Relaxed surfaces of ThCo5 (P6/mmm)

Miller indices refer to the conventional cell with roughly a = 5.0 Å, c = 4.0 Å. A slab's termination, or an adsorbate's site, needn't be the most stable one. Unless it was free, the lattice is the bulk crystal's, which may come from another functional.

A (20-21) slab (30 Co and 6 Th atoms, net moment 44.2 μB), relaxed in r2SCAN with the first 14 atoms held:
36
Lattice="4.9527 0 0 2.4763 9.0627 0 0 0 26.3254" pbc="T T F"
Co 2.476 2.84 10.959
Th 4.953 7.033 11.588
Co 4.953 2.163 12.218
Co 1.238 4.26 12.533
Co 3.715 4.26 12.533
Co 2.476 8.791 12.533
Co 2.476 6.356 12.848
Th 2.476 1.486 13.478
Co 4.953 5.679 14.107
Co 4.953 3.245 14.422
Co 3.715 7.776 14.422
Co 6.191 7.776 14.422
Co 4.953 0.81 14.737
Th 2.476 5.003 15.367
Th 2.479 8.618 7.94
Co 2.476 4.036 8.67
Co 3.74 6.196 8.778
Co 6.166 6.196 8.779
Co 2.476 1.623 8.889
Co 4.955 8.33 9.106
Th 4.952 3.609 9.459
Co 2.477 7.666 10.442
Co 1.204 0.734 10.626
Co 3.75 0.734 10.626
Co 2.476 5.232 10.663
Co 2.477 0.193 15.904
Co 4.953 6.708 16.229
Co 1.228 2.252 16.342
Co 3.725 2.252 16.342
Co 4.953 4.142 16.97
Th 2.476 8.603 17.375
Co 2.476 3.745 17.836
Co 3.703 5.806 18.043
Co 6.203 5.806 18.043
Co 2.476 1.274 18.075
Co 4.953 7.983 18.177

A (21-30) slab (35 Co and 7 Th atoms, net moment 52.3 μB), relaxed in r2SCAN with the first 15 atoms held:
42
Lattice="3.9917 0 0 0 13.1036 0 0 0 26.4276" pbc="T T F"
Co 1.996 5.148 11.322
Co 1.996 11.7 11.322
Co 0 3.744 11.593
Th 0 0.936 12.133
Co 1.996 7.488 12.133
Co 0 11.232 12.673
Co 1.996 3.276 12.944
Co 1.996 9.828 12.944
Co 0 8.424 13.214
Th 0 5.616 13.754
Co 1.996 12.168 13.754
Co 0 2.808 14.295
Co 1.996 1.404 14.565
Co 1.996 7.956 14.565
Co 0 0 14.835
Co 0 10.229 7.992
Co 1.996 8.901 8.225
Co 1.996 2.471 8.284
Co 0 7.628 8.591
Th 0 4.646 8.793
Co 1.996 11.265 8.847
Co 0 1.725 9.47
Co 1.996 0.411 9.639
Co 1.996 6.909 9.633
Co 0 12.261 9.719
Co 1.996 2.815 10.516
Th 0 9.376 10.59
Co 0 6.374 10.89
Co 1.996 3.668 15.359
Th 0 10.38 15.361
Co 0 7.71 15.769
Co 1.996 6.122 16.139
Co 1.996 12.729 16.245
Co 0 4.369 16.333
Co 1.996 8.425 17.046
Th 0 1.876 17.227
Co 1.996 4.333 17.635
Co 0 12.017 17.685
Co 0 9.385 17.927
Co 1.996 10.657 17.862
Th 0 6.437 18.226
Co 1.996 12.899 18.522
